Relaxed surfaces of LiPaO3 (R3c)

Miller indices refer to the conventional cell with roughly a = 5.5 Å, c = 15.2 Å. A slab's termination, or an adsorbate's site, needn't be the most stable one. Unless it was free, the lattice is the bulk crystal's, which may come from another functional.

A (01-12) slab (6 Li, 18 O and 6 Pa atoms), relaxed in r2SCAN:
30
Lattice="5.4605 0 0 0 6.0112 0 0 0 27.5849" pbc="T T F"
O 1.716 3.512 8.197
Li 5.355 3.61 8.182
O 4.276 5.051 9.025
O 4.475 2.191 9.075
Pa 0.107 0.535 9.757
Pa 2.779 3.509 9.834
O 1.734 1.658 10.494
O 1.257 4.97 10.605
Li 2.649 0.385 11.626
O 4.623 0.636 11.697
O 3.593 3.842 11.841
Li 0.017 4.319 12.042
O 0.917 3.046 13.202
O 1.735 5.926 13.272
Pa 5.443 1.138 13.7
Pa 2.721 4.047 13.856
O 3.65 2.144 14.334
O 4.462 5.281 14.351
Li 2.715 0.938 15.534
O 0.832 1.378 15.701
O 1.896 4.488 15.848
Li 5.433 4.556 15.845
O 4.393 3.416 17.001
O 3.728 0.526 17.139
Pa 5.427 1.692 17.668
Pa 2.723 4.662 17.87
O 0.945 5.988 18.43
O 1.235 3.098 18.594
Li 0.1 4.576 19.414
O 3.737 4.642 19.521

A (10-14) slab (8 Li, 24 O and 8 Pa atoms), relaxed in r2SCAN:
40
Lattice="5.4605 0 0 0 8.1211 0 0 0 26.5359" pbc="T T F"
O 3.858 1.621 7.911
O 1.602 5.681 7.911
Li 2.737 2.942 8.611
Li 2.723 7.002 8.611
O 0.857 2.934 8.728
O 4.604 6.995 8.728
Pa 5.395 0.931 8.856
Pa 0.065 4.992 8.856
O 1.728 0.134 9.755
O 3.732 4.195 9.755
O 4.498 1.184 10.836
O 0.963 5.244 10.836
Pa 2.721 0.362 11.728
Pa 2.739 4.422 11.728
O 1.928 2.39 11.861
O 3.532 6.451 11.861
Li 5.456 2.225 12.155
Li 0.005 6.285 12.155
O 4.469 3.75 12.875
O 0.991 7.81 12.875
O 3.722 0.758 13.657
O 1.739 4.819 13.657
Li 2.735 2.284 14.375
Li 2.726 6.345 14.375
O 0.802 2.118 14.67
O 4.658 6.179 14.67
Pa 5.452 0.086 14.803
Pa 0.009 4.147 14.803
O 3.693 3.324 15.696
O 1.767 7.384 15.696
O 4.459 0.313 16.777
O 1.002 4.373 16.777
Pa 2.795 3.576 17.675
Pa 2.665 7.636 17.675
O 1.873 1.573 17.803
O 3.587 5.634 17.803
Li 5.453 1.566 17.921
Li 0.008 5.627 17.921
O 4.332 2.887 18.621
O 1.128 6.947 18.621
